Relaxed point defects in TiO2 (Pbca)

Each is one defect in a periodic cell, named by the atoms that it adds and removes. Nearby atoms may have rearranged, and its site needn't be the most stable one. Unless it was free, the lattice is the bulk crystal's, which may come from another functional.

N in place of one O atom (NO63Ti32, charge +1), loosely relaxed in r2SCAN:
96
Lattice="0 9.1892 -5.4542 0 -9.1892 -5.4542 -10.2685 0 -5.4542" pbc="T T T"
O -8.643 0.103 -14.429
O -10.104 -2.097 -13.09
Ti -8.415 -1.201 -13.103
Ti -9.556 3.395 -13.09
O -7.873 2.469 -13.013
O -6.771 -0.105 -12.797
O -8.629 -4.727 -11.736
O -9.343 -0.17 -11.68
O -4.2 -0.087 -11.714
O -8.64 4.488 -11.699
O -7.576 -2.128 -11.463
O -5.306 2.492 -11.5
Ti -5.886 -1.193 -11.417
Ti -6.994 3.411 -11.42
Ti -9.547 -7.988 -10.372
Ti -8.46 -3.479 -10.353
Ti -3.279 -3.412 -10.387
Ti -9.555 1.161 -10.372
Ti -4.406 1.205 -10.379
Ti -8.389 5.783 -10.38
O -7.869 -7.079 -10.294
O -4.972 -2.489 -10.306
O -7.882 2.11 -10.3
O -2.714 2.198 -10.273
O -10.078 6.707 -10.337
O -6.788 -4.525 -10.069
O -6.059 0.105 -10.087
O -0.943 0.101 -10.081
O -6.736 4.694 -10.087
O -4.188 -4.486 -8.974
O -8.624 0.087 -8.997
O -3.501 0.125 -9.023
O -9.303 4.691 -9.012
O -4.14 4.695 -8.99
O -9.299 -4.48 -8.899
O -5.301 -7.062 -8.757
Ti -0.702 -3.406 -8.766
O -7.539 -2.465 -8.791
O -2.386 -2.466 -8.8
O -5.307 2.131 -8.786
O -0.176 2.13 -8.789
O -7.508 6.708 -8.768
Ti -6.994 -8.005 -8.684
Ti -5.863 -3.391 -8.722
Ti -6.981 1.207 -8.725
Ti -1.863 1.223 -8.72
Ti -5.839 5.771 -8.687
Ti -3.309 -1.184 -7.687
Ti -9.535 3.407 -7.683
O -2.724 -6.715 -7.565
Ti -4.463 -5.752 -7.643
O -10.067 -2.066 -7.593
O -4.979 -2.103 -7.592
Ti -8.371 -1.16 -7.638
O -7.863 2.468 -7.581
Ti -4.418 3.411 -7.648
O -4.972 7.073 -7.557
Ti -3.306 8.018 -7.609
O -2.755 2.456 -7.548
O -0.926 -4.71 -7.438
O -6.755 -0.073 -7.351
O -1.648 -0.094 -7.377
O -0.973 4.433 -7.356
O -6.062 4.501 -7.36
O -6.062 -4.679 -7.348
O -9.325 -0.082 -6.255
O -4.214 -0.065 -6.285
O -3.512 4.483 -6.251
Ti -1.862 -5.838 -6.151
O -3.433 -4.702 -6.188
O -0.167 -6.709 -6.063
O -7.51 -2.108 -6.052
O -2.49 -2.063 -6.09
Ti -0.766 -1.197 -6.071
O -2.378 7.059 -6.062
Ti -5.849 -1.139 -5.99
O -0.18 2.435 -6.041
O -5.306 2.48 -6.045
Ti -6.99 3.395 -5.973
Ti -1.861 3.377 -5.961
Ti -0.708 8.04 -5.958
N -0.214 -2.957 -5.063
O -1.186 -4.031 -4.918
Ti -3.32 -3.315 -4.911
O -4.952 -2.459 -4.853
Ti -4.427 1.19 -4.92
O -2.736 2.092 -4.826
O -0.924 0.018 -4.614
O -6.071 0.098 -4.615
O -1.626 4.685 -4.648
O -3.509 0.077 -3.537
O -2.434 -2.504 -3.307
Ti -1.827 1.107 -3.306
O -0.172 2.087 -3.334
Ti -0.733 -3.347 -3.092
O -1.634 -0.096 -1.894

N in place of one O atom (NO63Ti32, charge +3), loosely relaxed in r2SCAN:
96
Lattice="0 9.1892 -5.4542 0 -9.1892 -5.4542 -10.2685 0 -5.4542" pbc="T T T"
O -8.646 0.111 -14.431
Ti -8.411 -1.174 -13.129
O -7.878 2.465 -13.004
O -10.083 -2.179 -12.942
O -6.772 -0.1 -12.804
Ti -9.646 3.198 -12.829
O -8.571 -4.694 -11.838
O -8.622 4.505 -11.764
O -9.319 -0.138 -11.708
O -4.185 -0.09 -11.706
O -7.52 -2.122 -11.519
O -5.299 2.48 -11.506
Ti -5.828 -1.166 -11.442
Ti -6.978 3.407 -11.417
Ti -8.31 -3.432 -10.519
Ti -9.519 -7.975 -10.377
Ti -3.281 -3.363 -10.361
Ti -4.42 1.222 -10.362
Ti -8.404 5.768 -10.373
O -7.847 -7.059 -10.284
O -4.97 -2.481 -10.309
Ti -9.494 1.04 -10.268
O -7.875 2.093 -10.282
O -2.72 2.159 -10.289
O -10.067 6.75 -10.23
O -6.829 -4.516 -10.082
O -10.19 -2.585 -10.084
O -6.049 0.095 -10.082
O -6.757 4.682 -10.08
O -0.917 0.142 -10.047
O -9.325 4.666 -9.053
O -4.204 -4.488 -8.994
O -8.595 0.022 -8.984
O -3.485 0.133 -9.001
O -4.144 4.683 -9.017
O -5.301 -7.062 -8.771
O -7.62 -2.592 -8.754
O -2.377 -2.443 -8.814
O -5.3 2.125 -8.789
O -0.159 2.211 -8.81
O -7.515 6.703 -8.777
Ti -6.98 -7.98 -8.679
Ti -5.86 -3.41 -8.692
Ti -0.698 -3.407 -8.723
Ti -6.952 1.187 -8.724
Ti -1.863 1.283 -8.743
Ti -5.848 5.78 -8.695
Ti -4.435 -5.76 -7.652
Ti -3.322 -1.171 -7.686
Ti -9.53 3.39 -7.711
Ti -4.41 3.434 -7.671
O -2.733 -6.735 -7.596
O -4.964 -2.108 -7.604
Ti -8.332 -1.226 -7.577
O -7.844 2.434 -7.569
O -2.732 2.492 -7.562
O -4.968 7.084 -7.575
Ti -3.317 8.053 -7.607
O -0.904 -4.739 -7.424
O -10.033 -2.122 -7.4
O -6.74 -0.109 -7.352
O -1.618 -0.056 -7.365
O -6.034 4.5 -7.361
O -6.051 -4.683 -7.342
O -0.852 4.437 -7.32
O -4.182 -0.092 -6.264
O -3.496 4.503 -6.26
Ti -1.839 -5.891 -6.152
O -3.421 -4.722 -6.228
O -9.311 -0.074 -6.246
O -0.138 -6.721 -6.088
O -2.402 -2.117 -6.097
Ti -0.783 -1.121 -6.128
O -5.29 2.472 -6.057
O -2.335 7.022 -6.121
O -7.492 -2.119 -6.04
Ti -5.832 -1.132 -5.974
O -0.206 2.371 -6.009
Ti -6.971 3.336 -6.025
Ti -1.945 3.423 -5.922
Ti -0.694 8.061 -5.899
Ti -3.341 -3.351 -4.955
O -4.954 -2.492 -4.876
Ti -4.423 1.189 -4.906
O -1.287 -4.452 -4.781
O -2.731 2.098 -4.834
O -0.916 0.003 -4.601
O -6.065 0.097 -4.618
O -1.634 4.698 -4.625
N -0.027 -4.062 -4.418
O -3.504 0.095 -3.536
O -2.505 -2.47 -3.364
Ti -1.815 1.107 -3.296
O -0.15 2.066 -3.341
Ti -0.882 -3.199 -2.893
O -1.617 -0.103 -1.89

N in place of one O atom (NO63Ti32, atomic moments summing to 0.7 μB), loosely relaxed in r2SCAN:
96
Lattice="0 9.1892 -5.4542 0 -9.1892 -5.4542 -10.2685 0 -5.4542" pbc="T T T"
O -8.644 0.099 -14.458
Ti -8.401 -1.185 -13.109
O -10.082 -2.121 -13.043
O -7.88 2.433 -13.003
Ti -9.58 3.339 -13.039
O -6.746 -0.097 -12.84
O -8.666 -4.703 -11.708
O -9.329 -0.092 -11.73
O -4.185 -0.089 -11.732
O -8.646 4.495 -11.747
O -7.502 -2.093 -11.542
O -5.313 2.477 -11.516
Ti -5.837 -1.188 -11.447
Ti -6.99 3.398 -11.44
Ti -9.556 -8.005 -10.387
Ti -8.422 -3.393 -10.408
Ti -3.277 -3.407 -10.383
Ti -9.563 1.163 -10.367
Ti -4.426 1.176 -10.393
Ti -8.407 5.775 -10.381
O -7.88 -7.071 -10.309
O -10.099 -2.467 -10.325
O -4.944 -2.466 -10.309
O -7.887 2.116 -10.301
O -2.746 2.116 -10.309
O -10.087 6.703 -10.314
O -6.714 -4.483 -10.141
O -6.075 0.098 -10.104
O -0.939 0.09 -10.095
O -6.76 4.684 -10.104
N -9.267 -4.523 -8.986
O -4.188 -4.498 -8.992
O -8.641 0.08 -9
O -3.509 0.094 -9.004
O -9.324 4.681 -9.004
O -4.19 4.683 -8.998
O -5.316 -7.07 -8.794
O -7.546 -2.508 -8.789
O -2.381 -2.475 -8.792
O -5.32 2.115 -8.789
O -0.179 2.134 -8.8
O -7.52 6.712 -8.802
Ti -6.997 -8.002 -8.715
Ti -5.843 -3.423 -8.723
Ti -0.702 -3.414 -8.705
Ti -6.994 1.188 -8.716
Ti -1.872 1.181 -8.714
Ti -5.84 5.773 -8.717
Ti -4.423 -5.787 -7.657
Ti -3.278 -1.196 -7.659
Ti -9.564 3.392 -7.663
Ti -4.429 3.4 -7.661
Ti -3.273 7.993 -7.662
O -2.75 -6.721 -7.579
O -10.084 -2.137 -7.58
O -4.956 -2.123 -7.592
Ti -8.4 -1.191 -7.647
O -7.886 2.469 -7.583
O -2.756 2.468 -7.58
O -4.953 7.062 -7.585
O -6.083 -4.701 -7.382
O -0.943 -4.695 -7.371
O -6.76 -0.106 -7.375
O -1.628 -0.096 -7.376
O -6.088 4.49 -7.387
O -0.962 4.485 -7.349
O -3.503 -4.698 -6.266
O -9.328 -0.103 -6.275
O -4.194 -0.104 -6.275
O -3.526 4.494 -6.262
O -0.181 -6.722 -6.065
O -7.521 -2.129 -6.066
O -2.39 -2.125 -6.07
O -5.319 2.468 -6.067
O -2.384 7.062 -6.066
Ti -1.859 -5.782 -5.979
Ti -5.838 -1.19 -5.987
Ti -0.708 -1.192 -5.987
O -0.212 2.452 -6.014
Ti -6.987 3.414 -5.981
Ti -1.876 3.411 -5.971
Ti -0.709 8.002 -5.975
Ti -3.269 -3.409 -4.926
O -4.95 -2.489 -4.866
Ti -4.433 1.181 -4.931
O -2.76 2.112 -4.847
O -1.596 -4.508 -4.635
O -6.077 0.086 -4.65
O -0.949 0.085 -4.641
O -1.63 4.686 -4.636
O -3.515 0.092 -3.545
O -2.411 -2.47 -3.35
Ti -1.87 1.176 -3.259
O -0.184 2.103 -3.32
Ti -0.715 -3.414 -3.222
O -1.623 -0.108 -1.919

N in place of one O atom (NO63Ti32, charge +2, atomic moments summing to 0.7 μB), loosely relaxed in r2SCAN:
96
Lattice="0 9.1892 -5.4542 0 -9.1892 -5.4542 -10.2685 0 -5.4542" pbc="T T T"
O -8.645 0.101 -14.426
O -10.105 -2.107 -13.064
Ti -8.405 -1.2 -13.098
Ti -9.54 3.362 -13.068
O -7.876 2.47 -13.011
O -6.767 -0.111 -12.799
O -8.649 -4.714 -11.712
O -9.336 -0.134 -11.704
O -4.197 -0.098 -11.722
O -8.641 4.492 -11.696
O -7.568 -2.13 -11.453
O -5.315 2.495 -11.502
Ti -5.878 -1.202 -11.422
Ti -6.994 3.422 -11.406
Ti -9.554 -7.978 -10.38
Ti -3.277 -3.415 -10.384
Ti -9.537 1.166 -10.361
Ti -4.426 1.191 -10.393
Ti -8.397 5.789 -10.369
O -7.87 -7.079 -10.291
Ti -8.348 -3.523 -10.332
O -4.967 -2.486 -10.294
O -7.879 2.118 -10.287
O -2.728 2.191 -10.285
O -10.085 6.707 -10.318
O -6.771 -4.53 -10.064
O -6.065 0.105 -10.09
O -0.942 0.109 -10.082
O -6.739 4.697 -10.079
O -4.187 -4.482 -8.961
O -8.623 0.085 -8.998
O -3.515 0.137 -9.034
O -9.309 4.691 -9
O -4.144 4.699 -8.994
O -9.337 -4.464 -8.905
O -5.311 -7.062 -8.764
Ti -0.711 -3.414 -8.76
O -7.524 -2.473 -8.772
O -2.385 -2.455 -8.801
Ti -1.882 1.267 -8.76
O -5.313 2.134 -8.785
O -0.18 2.145 -8.793
O -7.508 6.707 -8.763
Ti -7.002 -8.02 -8.692
Ti -5.835 -3.369 -8.699
Ti -6.97 1.208 -8.728
Ti -5.842 5.767 -8.685
Ti -4.504 -5.761 -7.654
Ti -3.318 -1.168 -7.701
Ti -9.55 3.403 -7.677
Ti -4.413 3.423 -7.658
O -2.762 -6.757 -7.592
O -10.062 -2.083 -7.574
O -4.979 -2.101 -7.575
Ti -8.365 -1.15 -7.631
O -7.867 2.47 -7.569
O -2.747 2.472 -7.552
O -4.964 7.061 -7.552
Ti -3.296 7.992 -7.61
O -0.938 -4.72 -7.429
O -1.668 -0.061 -7.405
O -6.064 4.496 -7.355
O -6.067 -4.675 -7.339
O -6.757 -0.074 -7.348
O -0.973 4.449 -7.31
O -9.328 -0.083 -6.257
O -4.227 -0.055 -6.29
Ti -1.914 -5.901 -6.227
O -3.399 -4.707 -6.179
Ti -0.774 -1.117 -6.154
O -3.514 4.474 -6.239
O -0.176 -6.712 -6.062
O -2.497 -2.03 -6.099
O -2.372 7.045 -6.067
O -7.514 -2.103 -6.041
Ti -5.857 -1.141 -5.983
O -0.177 2.44 -6.045
O -5.313 2.474 -6.042
Ti -6.984 3.355 -6
Ti -1.878 3.356 -5.932
Ti -0.708 8.042 -5.944
N -0.239 -2.897 -5.134
O -1.122 -3.891 -4.951
Ti -3.316 -3.287 -4.922
Ti -4.431 1.174 -4.914
O -4.951 -2.455 -4.849
O -2.736 2.07 -4.828
O -0.908 0.001 -4.616
O -6.074 0.093 -4.608
O -1.635 4.675 -4.628
O -3.504 0.047 -3.549
O -2.403 -2.539 -3.314
Ti -1.816 1.057 -3.328
O -0.179 2.086 -3.337
Ti -0.695 -3.396 -3.013
O -1.627 -0.112 -1.897

N in place of one O atom (NO127Ti64, charge -1), loosely relaxed in r2SCAN:
192
Lattice="10.2685 -9.1892 0 10.2685 9.1892 0 0 -9.1892 10.9085" pbc="T T T"
Ti 10.967 -7.992 0.539
Ti 6.999 -3.394 0.541
Ti 5.834 1.191 0.526
Ti 10.972 1.19 0.53
Ti 16.106 1.18 0.524
Ti 6.996 5.783 0.527
Ti 12.127 5.781 0.529
O 7.515 -7.069 0.607
O 12.652 -7.07 0.605
Ti 12.083 -3.443 0.578
O 5.305 -2.475 0.607
O 15.597 -2.467 0.611
O 10.44 -2.439 0.586
O 7.515 2.127 0.605
O 12.652 2.123 0.606
O 10.449 6.716 0.607
O 8.623 -4.502 0.819
O 13.807 -4.494 0.8
O 4.193 0.097 0.818
O 9.32 0.108 0.814
O 14.457 0.098 0.821
O 19.584 0.091 0.816
O 8.645 4.691 0.818
O 13.772 4.689 0.819
O 11.892 -9.094 1.913
O 6.065 -4.502 1.912
N 11.222 -4.503 1.904
O 16.355 -4.497 1.913
O 6.756 0.106 1.911
O 11.891 0.1 1.912
O 17.02 0.09 1.913
O 11.208 4.69 1.913
O 10.074 -7.096 2.131
O 2.744 -2.475 2.125
O 7.856 -2.467 2.107
O 13.035 -2.456 2.122
O 18.155 -2.472 2.125
O 4.952 2.126 2.122
O 10.082 2.124 2.129
O 15.219 2.121 2.124
Ti 8.403 -8.003 2.204
Ti 13.532 -7.986 2.212
Ti 9.629 -3.455 2.187
Ti 4.423 -3.407 2.207
Ti 14.694 -3.406 2.192
Ti 8.399 1.188 2.203
Ti 13.542 1.183 2.202
Ti 9.562 5.784 2.205
Ti 10.968 -5.752 3.242
Ti 7.008 -1.208 3.23
O 10.448 -11.306 3.332
O 7.509 -6.719 3.337
O 12.673 -6.723 3.347
Ti 5.837 -5.779 3.254
Ti 16.107 -5.775 3.252
O 5.31 -2.123 3.331
O 10.458 -2.107 3.344
O 15.585 -2.119 3.336
Ti 1.861 -1.18 3.258
Ti 12.124 -1.185 3.257
Ti 17.261 -1.184 3.254
O 7.518 2.482 3.334
O 12.649 2.477 3.332
Ti 10.972 3.409 3.254
O 8.639 -9.286 3.548
O 4.186 -4.689 3.547
O 14.462 -4.685 3.541
O 3.509 -0.099 3.542
O 8.643 -0.094 3.54
O 13.781 -0.089 3.547
O 9.325 4.504 3.547
O 9.309 -4.7 3.562
O 6.075 -9.283 4.64
O 11.207 -9.283 4.641
O 1.623 -4.687 4.638
O 6.75 -4.69 4.643
O 17.027 -4.684 4.641
O 6.076 -0.095 4.637
O 11.214 -0.086 4.642
O 11.893 -4.692 4.66
O 7.886 -2.121 4.849
Ti 9.56 -10.372 4.932
O 4.944 -6.717 4.85
O 10.062 -6.731 4.893
O 15.223 -6.712 4.851
Ti 3.269 -5.779 4.929
Ti 8.413 -5.784 4.931
Ti 13.539 -5.782 4.924
Ti 18.673 -5.775 4.931
O 2.749 -2.119 4.85
O 13.014 -2.117 4.855
O 18.149 -2.12 4.852
Ti 4.432 -1.182 4.924
Ti 9.564 -1.188 4.922
Ti 14.693 -1.186 4.927
O 10.084 2.478 4.852
Ti 5.834 -8.004 5.98
Ti 10.973 -8.001 5.988
Ti 16.11 -8.006 5.973
Ti 1.859 -3.407 5.982
Ti 6.993 -3.41 5.978
Ti 12.128 -3.412 5.987
Ti 17.262 -3.408 5.985
Ti 10.969 1.187 5.984
O 10.448 -11.665 6.056
O 2.382 -7.07 6.059
O 7.506 -7.071 6.066
O 12.654 -7.066 6.064
O 17.79 -7.068 6.057
O 5.315 -2.474 6.058
O 10.447 -2.475 6.064
O 15.583 -2.473 6.062
O 9.322 -9.101 6.278
O 14.462 -9.092 6.268
O 3.505 -4.501 6.271
O 8.637 -4.5 6.279
O 13.777 -4.496 6.274
O 18.909 -4.499 6.275
O 9.325 0.096 6.269
O 14.455 0.092 6.272
O 11.206 -13.686 7.364
O 6.75 -9.096 7.364
O 11.898 -9.091 7.373
O 17.028 -9.093 7.364
O 6.075 -4.5 7.365
O 11.205 -4.5 7.372
O 16.342 -4.496 7.368
O 11.889 0.095 7.369
O 7.881 -11.662 7.577
O 13.018 -11.663 7.572
O 4.949 -7.069 7.576
O 10.084 -7.077 7.598
O 15.223 -7.066 7.576
O 7.879 -2.471 7.58
O 13.014 -2.472 7.586
O 10.084 2.121 7.581
Ti 9.563 -12.591 7.661
Ti 3.269 -8.004 7.657
Ti 8.399 -8.002 7.652
Ti 13.541 -8.002 7.655
Ti 18.675 -8.002 7.654
Ti 4.428 -3.405 7.655
Ti 9.557 -3.406 7.657
Ti 14.69 -3.407 7.658
Ti 10.978 -14.964 8.716
Ti 6.988 -10.374 8.708
Ti 12.144 -10.376 8.729
Ti 5.838 -5.78 8.706
Ti 10.971 -5.781 8.712
Ti 16.109 -5.777 8.711
Ti 6.991 -1.179 8.712
Ti 12.124 -1.18 8.716
O 5.311 -11.306 8.787
O 10.449 -11.297 8.778
O 15.584 -11.309 8.785
O 2.382 -6.719 8.779
O 7.518 -6.711 8.787
O 12.652 -6.708 8.789
O 17.785 -6.712 8.783
O 10.448 -2.118 8.788
O 9.327 -13.871 9.003
O 3.506 -9.283 9
O 8.631 -9.276 8.995
O 13.792 -9.27 8.997
O 4.194 -4.689 8.989
O 9.323 -4.686 9.001
O 14.457 -4.686 9
O 8.644 -0.091 8.997
O 6.754 -13.873 10.092
O 11.908 -13.882 10.075
O 0.937 -9.279 10.098
O 6.072 -9.283 10.094
O 11.205 -9.267 10.09
O 16.349 -9.277 10.091
O 6.758 -4.684 10.092
O 11.892 -4.685 10.096
O 10.082 -15.896 10.309
O 7.878 -11.304 10.295
O 13.029 -11.284 10.289
O 4.955 -6.715 10.298
O 10.084 -6.705 10.313
O 15.217 -6.713 10.306
O 7.884 -2.118 10.303
O 13.012 -2.116 10.309
Ti 8.398 -14.961 10.386
Ti 13.54 -14.957 10.385
Ti 4.424 -10.37 10.391
Ti 9.555 -10.364 10.378
Ti 14.682 -10.383 10.386
Ti 8.405 -5.776 10.385
Ti 13.54 -5.777 10.384
Ti 9.561 -1.18 10.385

Bi in place of one Ti atom (BiO64Ti31, charge +1), loosely relaxed in r2SCAN:
96
Lattice="0 9.1892 -5.4542 0 -9.1892 -5.4542 -10.2685 0 -5.4542" pbc="T T T"
O -8.522 0.054 -14.425
O -10.08 -2.112 -13.037
Ti -8.402 -1.231 -13.031
O -7.89 2.463 -13.01
Ti -9.536 3.447 -13.037
O -6.734 -0.097 -12.761
O -8.633 -4.685 -11.736
O -9.339 -0.091 -11.73
O -4.184 -0.1 -11.72
O -8.635 4.52 -11.721
O -7.518 -2.12 -11.502
O -5.325 2.466 -11.529
Ti -5.818 -1.2 -11.404
Ti -6.988 3.42 -11.42
Ti -8.418 -3.437 -10.365
Ti -3.286 -3.438 -10.377
Ti -9.556 1.19 -10.37
Ti -4.436 1.194 -10.401
Ti -8.395 5.82 -10.369
Bi -9.551 -7.973 -10.349
O -10.087 -2.484 -10.312
O -4.946 -2.475 -10.288
O -7.882 2.139 -10.285
O -2.76 2.13 -10.308
O -10.089 6.707 -10.318
O -7.745 -7.022 -10.243
O -6.74 -4.482 -10.111
O -0.995 0.034 -10.1
O -6.062 0.096 -10.078
O -6.749 4.703 -10.099
O -9.329 -4.527 -9.009
O -4.191 -4.502 -9.001
O -8.614 0.081 -9.038
O -3.52 0.088 -8.994
O -9.324 4.699 -9.013
O -4.186 4.697 -9.006
O -5.278 -7.063 -8.796
O -7.521 -2.496 -8.792
O -2.388 -2.472 -8.798
O -5.318 2.13 -8.797
O -7.519 6.703 -8.774
Ti -5.846 -3.412 -8.704
Ti -0.716 -3.405 -8.71
Ti -6.991 1.194 -8.713
Ti -1.961 1.159 -8.667
O -0.234 2.136 -8.72
Ti -5.832 5.811 -8.725
Ti -6.9 -8.011 -8.615
Ti -4.43 -5.772 -7.66
Ti -8.395 -1.192 -7.685
Ti -9.553 3.43 -7.693
Ti -4.428 3.417 -7.672
Ti -3.293 8.021 -7.683
O -2.759 -6.709 -7.584
O -10.094 -2.145 -7.59
O -4.957 -2.128 -7.569
Ti -3.281 -1.233 -7.641
O -2.76 2.467 -7.565
O -4.962 7.069 -7.571
O -7.899 2.454 -7.543
O -6.085 -4.696 -7.373
O -0.951 -4.67 -7.384
O -6.773 -0.093 -7.361
O -6.066 4.506 -7.384
O -0.947 4.504 -7.363
O -1.641 -0.103 -7.349
O -9.377 -0.154 -6.384
O -3.526 -4.675 -6.278
O -4.198 -0.091 -6.29
O -3.512 4.495 -6.274
O -0.222 -6.646 -6.14
O -7.516 -2.111 -6.057
O -2.392 -2.123 -6.066
O -5.3 2.485 -6.076
O -2.412 7.043 -6.082
Ti -1.93 -5.752 -5.995
Ti -5.846 -1.162 -5.976
Ti -0.708 -1.18 -5.972
O -0.171 2.49 -6.047
Ti -1.856 3.411 -5.978
Ti -6.957 3.46 -6.025
Ti -0.755 7.901 -6.038
Ti -4.419 1.197 -4.961
Ti -3.276 -3.385 -4.909
O -2.735 2.113 -4.858
O -4.95 -2.462 -4.844
O -1.635 -4.497 -4.646
O -6.05 0.094 -4.623
O -0.936 0.09 -4.632
O -1.627 4.687 -4.642
O -3.513 0.097 -3.563
Ti -0.715 -3.43 -3.276
O -2.385 -2.471 -3.346
Ti -1.861 1.186 -3.26
O -0.175 2.115 -3.343
O -1.65 -0.108 -1.926

Bi in place of one Ti atom (BiO64Ti31, charge -1), loosely relaxed in r2SCAN:
96
Lattice="0 9.1892 -5.4542 0 -9.1892 -5.4542 -10.2685 0 -5.4542" pbc="T T T"
O -8.454 0.054 -14.374
O -10.073 -2.084 -13.054
Ti -8.37 -1.204 -13.046
O -7.91 2.428 -12.966
Ti -9.576 3.416 -13.04
O -6.678 -0.109 -12.717
O -8.661 -4.741 -11.69
O -9.327 -0.089 -11.72
O -4.17 -0.103 -11.694
O -8.64 4.507 -11.707
O -7.508 -2.132 -11.488
O -5.336 2.461 -11.513
Ti -5.822 -1.197 -11.385
Ti -6.997 3.407 -11.414
Bi -9.442 -7.852 -10.427
Ti -8.406 -3.442 -10.363
Ti -3.264 -3.419 -10.396
Ti -9.555 1.189 -10.362
Ti -4.444 1.181 -10.372
Ti -8.387 5.798 -10.364
O -10.085 -2.5 -10.338
O -4.918 -2.459 -10.268
O -7.884 2.139 -10.252
O -2.783 2.132 -10.293
O -10.07 6.707 -10.335
O -6.701 -4.406 -10.164
O -7.435 -6.919 -10.133
O -1.034 0.017 -10.079
O -6.075 0.082 -10.053
O -6.739 4.692 -10.099
O -9.329 -4.569 -9.012
O -4.196 -4.511 -9.008
O -8.618 0.07 -9.023
O -3.563 0.096 -8.962
O -9.329 4.709 -9.008
O -4.174 4.688 -9.014
O -7.526 -2.527 -8.787
O -2.393 -2.452 -8.813
O -5.347 2.131 -8.789
O -7.504 6.69 -8.768
O -5.2 -7.121 -8.748
Ti -5.838 -3.412 -8.713
Ti -0.712 -3.362 -8.723
Ti -1.891 1.141 -8.714
Ti -7.012 1.184 -8.67
Ti -5.821 5.786 -8.704
Ti -6.884 -8.007 -8.585
O -0.297 2.146 -8.619
Ti -4.444 -5.768 -7.665
Ti -8.435 -1.234 -7.675
Ti -4.398 3.392 -7.677
Ti -9.605 3.456 -7.673
Ti -3.277 7.996 -7.657
O -2.776 -6.7 -7.602
O -10.1 -2.204 -7.649
O -4.96 -2.137 -7.561
Ti -3.288 -1.206 -7.646
O -2.766 2.457 -7.556
O -4.943 7.055 -7.561
O -7.94 2.417 -7.48
O -6.114 -4.719 -7.4
O -0.982 -4.584 -7.402
O -6.053 4.494 -7.393
O -0.958 4.499 -7.355
O -6.775 -0.1 -7.34
O -1.649 -0.109 -7.35
O -9.391 -0.274 -6.402
O -0.391 -6.633 -6.305
O -3.57 -4.648 -6.295
O -4.194 -0.11 -6.27
O -3.516 4.494 -6.275
O -7.509 -2.139 -6.06
O -2.385 -2.122 -6.063
O -5.241 2.472 -6.087
O -2.409 7.025 -6.104
Ti -1.963 -5.753 -6.019
Ti -5.848 -1.176 -5.967
Ti -0.698 -1.186 -5.978
O -0.177 2.499 -6
Ti -6.932 3.43 -5.995
Ti -1.87 3.404 -5.978
Ti -0.728 7.977 -5.98
Ti -3.28 -3.388 -4.925
Ti -4.412 1.185 -4.942
O -2.727 2.103 -4.851
O -4.952 -2.473 -4.84
O -1.645 -4.5 -4.667
O -6.027 0.064 -4.601
O -0.931 0.079 -4.625
O -1.63 4.696 -4.646
O -3.479 0.073 -3.559
O -0.174 2.119 -3.367
Ti -0.722 -3.444 -3.276
O -2.388 -2.482 -3.348
Ti -1.856 1.18 -3.246
O -1.639 -0.101 -1.912

Bi in place of one Ti atom (BiO64Ti31, atomic moments summing to 0.9 μB), loosely relaxed in r2SCAN:
96
Lattice="0 9.1892 -5.4542 0 -9.1892 -5.4542 -10.2685 0 -5.4542" pbc="T T T"
O -8.481 0.048 -14.397
O -10.08 -2.098 -13.046
Ti -8.39 -1.219 -13.036
O -7.903 2.448 -12.993
Ti -9.56 3.428 -13.042
O -6.706 -0.1 -12.735
O -8.641 -4.703 -11.724
O -9.336 -0.088 -11.728
O -4.178 -0.101 -11.709
O -8.64 4.515 -11.717
O -7.514 -2.123 -11.494
O -5.332 2.465 -11.527
Ti -5.82 -1.2 -11.397
Ti -6.995 3.418 -11.42
Bi -9.5 -7.921 -10.381
Ti -8.416 -3.438 -10.361
Ti -3.275 -3.427 -10.39
Ti -9.557 1.188 -10.366
Ti -4.44 1.191 -10.393
Ti -8.394 5.812 -10.369
O -10.088 -2.49 -10.326
O -4.933 -2.466 -10.278
O -7.884 2.139 -10.273
O -2.772 2.134 -10.307
O -10.08 6.712 -10.33
O -7.589 -6.971 -10.195
O -6.72 -4.445 -10.137
O -1.02 0.023 -10.09
O -6.067 0.09 -10.068
O -6.746 4.698 -10.102
O -9.332 -4.548 -9.015
O -4.192 -4.504 -9.006
O -8.616 0.075 -9.037
O -3.545 0.095 -8.981
O -9.331 4.707 -9.015
O -4.18 4.694 -9.014
O -5.247 -7.082 -8.781
O -7.526 -2.511 -8.79
O -2.392 -2.458 -8.81
O -5.333 2.133 -8.798
O -7.514 6.694 -8.77
Ti -5.846 -3.41 -8.713
Ti -0.716 -3.385 -8.719
Ti -1.93 1.15 -8.697
Ti -7 1.188 -8.7
O -0.27 2.142 -8.668
Ti -5.829 5.803 -8.717
Ti -6.889 -8.012 -8.597
Ti -4.436 -5.766 -7.665
Ti -8.417 -1.207 -7.678
Ti -9.573 3.442 -7.687
Ti -4.415 3.407 -7.678
Ti -3.285 8.012 -7.674
O -2.768 -6.705 -7.593
O -10.1 -2.177 -7.618
O -4.962 -2.13 -7.566
Ti -3.288 -1.22 -7.649
O -2.765 2.461 -7.564
O -4.955 7.064 -7.568
O -7.919 2.441 -7.519
O -6.099 -4.705 -7.387
O -0.975 -4.626 -7.403
O -6.778 -0.093 -7.352
O -1.648 -0.103 -7.353
O -6.059 4.503 -7.392
O -0.956 4.501 -7.362
O -9.396 -0.209 -6.41
O -3.549 -4.658 -6.29
O -4.199 -0.097 -6.284
O -3.517 4.496 -6.278
O -0.294 -6.615 -6.212
O -7.516 -2.119 -6.058
O -2.392 -2.119 -6.069
O -5.274 2.481 -6.083
O -2.411 7.035 -6.097
Ti -1.946 -5.749 -6.009
Ti -5.849 -1.165 -5.973
Ti -0.706 -1.181 -5.98
O -0.175 2.497 -6.022
Ti -1.864 3.41 -5.985
Ti -6.948 3.451 -6.015
Ti -0.746 7.944 -6.006
Ti -4.418 1.195 -4.958
Ti -3.279 -3.385 -4.919
O -2.733 2.109 -4.856
O -4.953 -2.465 -4.843
O -1.643 -4.494 -4.66
O -1.63 4.694 -4.65
O -6.037 0.081 -4.611
O -0.937 0.087 -4.632
O -3.502 0.089 -3.562
O -2.388 -2.473 -3.351
O -0.176 2.115 -3.351
Ti -0.718 -3.431 -3.275
Ti -1.862 1.185 -3.258
O -1.649 -0.103 -1.923
